Relaxed structures from a DFT study of the aqueous equilibrium [Zn(H2O)6]²⁺ + C2H3N3 ⇌ [Zn(C2H3N3)(H2O)5]²⁺ + H2O; ligand, in any protonation state: 1,2,3-triazole

They can include metastable forms and fragments. Learned potentials proposed many of the starting structures.

A dissolved species (2 C, 13 H, 3 N, 5 O and 1 Zn atoms, charge +2, singlet), relaxed in B3LYP-D4 in a continuum of water:
24
pbc="F F F"
Zn -0.835 0.065 0.053
C 2.139 0.891 -0.611
C 3.397 0.34 -0.468
N 3.168 -0.851 0.129
N 1.882 -1.057 0.356
N 1.254 0.001 -0.094
H 1.826 1.84 -1.037
H 4.394 0.684 -0.732
O -0.756 1.023 1.976
O -0.79 -1.922 0.906
O -2.952 -0.014 0.297
O -1.048 -0.74 -1.933
O -1.012 2.009 -0.805
H 3.851 -1.56 0.404
H -1.539 0.871 2.531
H 0.003 0.774 2.529
H -1.158 -1.978 1.803
H 0.15 -2.168 0.996
H -3.345 -0.896 0.194
H -3.447 0.561 -0.309
H -0.359 -1.375 -2.19
H -1.889 -1.199 -2.094
H -1.479 2.035 -1.657
H -1.455 2.667 -0.245

A dissolved species (2 C, 11 H, 3 N, 4 O and 1 Zn atoms, charge +2, singlet), relaxed in B3LYP-D4 in a continuum of water:
21
pbc="F F F"
Zn -0.467 -0.612 -0.492
C 1.834 2.411 1.326
C 1.644 1.513 0.295
N 0.48 0.858 0.553
N -0.054 1.294 1.669
N 0.76 2.224 2.127
H 2.612 3.137 1.543
H 2.247 1.304 -0.583
O -1.674 -0.199 -2.094
O -0.265 -2.554 0.147
O -2.194 -0.392 0.75
O 1.126 -0.862 -1.865
H 0.536 2.708 3
H -1.421 -0.567 -2.957
H -2.618 -0.401 -1.979
H 0.149 -3.174 -0.477
H -1.069 -2.993 0.471
H -2.597 -1.212 1.081
H -1.973 0.134 1.54
H 0.966 -1.498 -2.582
H 1.978 -1.121 -1.475

A dissolved species (2 C, 13 H, 3 N, 5 O and 1 Zn atoms, charge +2, singlet), relaxed in B3LYP-D4 in a continuum of water:
24
pbc="F F F"
Zn -0.609 0.018 -0.595
C 2.111 0.201 2.705
C 0.817 0.118 2.229
N 0.892 0.108 0.873
N 2.141 0.179 0.486
N 2.87 0.235 1.587
H 2.533 0.237 3.706
H -0.129 0.067 2.76
O -2.101 -0.086 -2.123
O -0.889 2.148 -0.587
O 0.924 0.272 -2.086
O -0.494 -2.123 -0.82
O -2.192 -0.136 0.831
H 0.366 -2.503 -0.579
H 0.947 -0.425 -2.762
H -2.184 0.719 -2.659
H -1.794 2.437 -0.383
H -2.051 -0.755 1.566
H 3.888 0.296 1.519
H -1.145 -2.609 -0.286
H -0.665 2.58 -1.428
H -1.983 -0.81 -2.759
H 1.787 0.227 -1.632
H -3.041 -0.394 0.436

A dissolved species (2 C, 13 H, 3 N, 5 O and 1 Zn atoms, charge +2, singlet), relaxed in B3LYP-D4 in a continuum of water:
24
pbc="F F F"
Zn -0.639 0.326 0.134
C 3.371 -1.23 0.16
C 2.322 -0.597 0.847
N 1.308 -0.472 -0.014
N 1.744 -1.006 -1.147
N 2.969 -1.472 -1.094
H 4.363 -1.511 0.508
H 2.249 -0.243 1.871
O -2.612 1.128 0.16
O 0.037 2.269 -0.445
O -0.895 -0.213 -1.947
O -1.42 -1.568 0.748
O -0.389 0.874 2.17
H 1.148 -1.036 -1.978
H -3.223 0.742 -0.489
H -3.069 1.065 1.015
H -0.641 2.828 -0.858
H 0.797 2.294 -1.049
H -1.602 -0.852 -2.136
H -1.044 0.53 -2.555
H -0.938 -2.349 0.427
H -2.35 -1.726 0.517
H -0.518 1.817 2.36
H -0.966 0.401 2.793

A dissolved species with 12 outer waters (2 C, 37 H, 3 N, 17 O and 1 Zn atoms, charge +2, singlet), relaxed in B3LYP-D4 in a continuum of water:
60
pbc="F F F"
Zn -0.291 -0.175 0.018
C 1.543 0.849 3.764
C 0.484 0.824 2.876
N 0.899 0.151 1.773
N 2.141 -0.235 1.936
N 2.53 0.183 3.127
H 1.666 1.273 4.757
H -0.516 1.237 2.96
O -1.564 -0.428 -1.705
O -1.049 1.795 0.152
O 1.394 0.293 -1.261
O 0.341 -2.275 -0.232
O -1.867 -0.862 1.31
H 1.322 -2.323 -0.203
H 1.189 0.201 -2.232
H -1.499 0.375 -2.294
H -2.025 1.868 0.02
H -1.64 -1.758 1.65
H 3.502 -0.027 3.462
H 0.005 -2.802 0.533
H -0.657 2.442 -0.483
H -1.249 -1.184 -2.252
H 2.104 -0.366 -1.087
H -2.717 -0.954 0.827
O -3.84 2.746 -2.986
H -4.574 2.285 -3.42
H -3.912 2.506 -2.032
O 0.815 -0.069 -3.886
H 0.454 -0.969 -3.755
H 0.028 0.51 -3.934
O -3.761 1.991 -0.327
H -4.029 1.04 -0.319
H -4.313 2.434 0.336
O 0.058 3.506 -1.678
H 1.016 3.403 -1.446
H -0.142 4.452 -1.625
O -3.953 -0.706 -0.487
H -3.19 -0.714 -1.118
H -4.629 -1.297 -0.849
O -1.315 1.722 -3.312
H -2.236 2.079 -3.327
H -0.798 2.387 -2.803
O 5.072 -0.36 4.048
H 5.289 -1.306 4.069
H 5.78 0.042 3.519
O 3.021 -1.68 -0.251
H 3.916 -2.032 -0.359
H 2.983 -1.229 0.627
O -0.267 -2.515 -2.91
H -0.689 -3.324 -3.235
H -0.005 -2.689 -1.977
O 0.887 -2.742 4.11
H 0.677 -1.864 4.468
H 1.798 -2.66 3.787
O -0.78 -3.272 2.027
H -1.225 -4.121 2.165
H -0.186 -3.133 2.809
O 2.525 2.764 -0.865
H 3.268 2.875 -1.477
H 2.214 1.836 -0.999

A dissolved species with 12 outer waters (2 C, 37 H, 3 N, 17 O and 1 Zn atoms, charge +2, singlet), relaxed in B3LYP-D4 in a continuum of water:
60
pbc="F F F"
Zn 0.261 0.324 0.807
C 4.572 -0.164 0.784
C 3.403 0.316 1.393
N 2.374 -0.048 0.62
N 2.908 -0.705 -0.392
N 4.219 -0.804 -0.337
H 5.611 -0.08 1.094
H 3.258 0.883 2.308
O -1.819 0.918 0.964
O 0.801 2.43 0.634
O 0.059 0.129 -1.286
O -0.114 -1.742 1.099
O 0.444 0.446 2.939
H 2.367 -1.126 -1.172
H -2.434 0.281 0.507
H -2.084 0.874 1.91
H 0.009 2.951 0.368
H 1.453 2.559 -0.104
H -0.622 -0.506 -1.61
H -0.084 0.968 -1.785
H 0.001 -2.345 0.328
H -0.989 -1.961 1.497
H 0.82 1.315 3.216
H -0.44 0.374 3.364
O -1.628 3.339 -0.276
H -2.2 4.067 0.012
H -1.935 2.527 0.194
O 0.208 -3.384 -1.084
H 0.975 -3.108 -1.644
H 0.26 -4.347 -0.993
O 2.151 -2.256 -2.596
H 1.856 -1.883 -3.441
H 3.105 -2.492 -2.712
O -6.007 -0.342 -0.895
H -6.62 -1.079 -0.748
H -6.387 0.394 -0.389
O 4.858 -2.649 -2.425
H 4.863 -1.974 -1.708
H 5.406 -2.275 -3.132
O -2.204 0.15 3.597
H -2.775 0.355 4.351
H -2.469 -0.743 3.268
O -1.745 -1.801 -2.071
H -1.944 -1.942 -3.008
H -1.14 -2.535 -1.798
O -0.27 2.551 -2.524
H -0.861 2.968 -1.855
H -0.713 2.641 -3.38
O 2.329 2.681 -1.584
H 2.773 3.532 -1.718
H 1.502 2.733 -2.112
O -3.43 -0.932 -0.118
H -4.35 -0.729 -0.41
H -2.944 -1.299 -0.894
O 1.612 2.913 3.208
H 1.371 2.938 2.252
H 1.089 3.617 3.622
O -2.625 -2.125 2.159
H -3.08 -1.803 1.339
H -3.002 -2.993 2.366
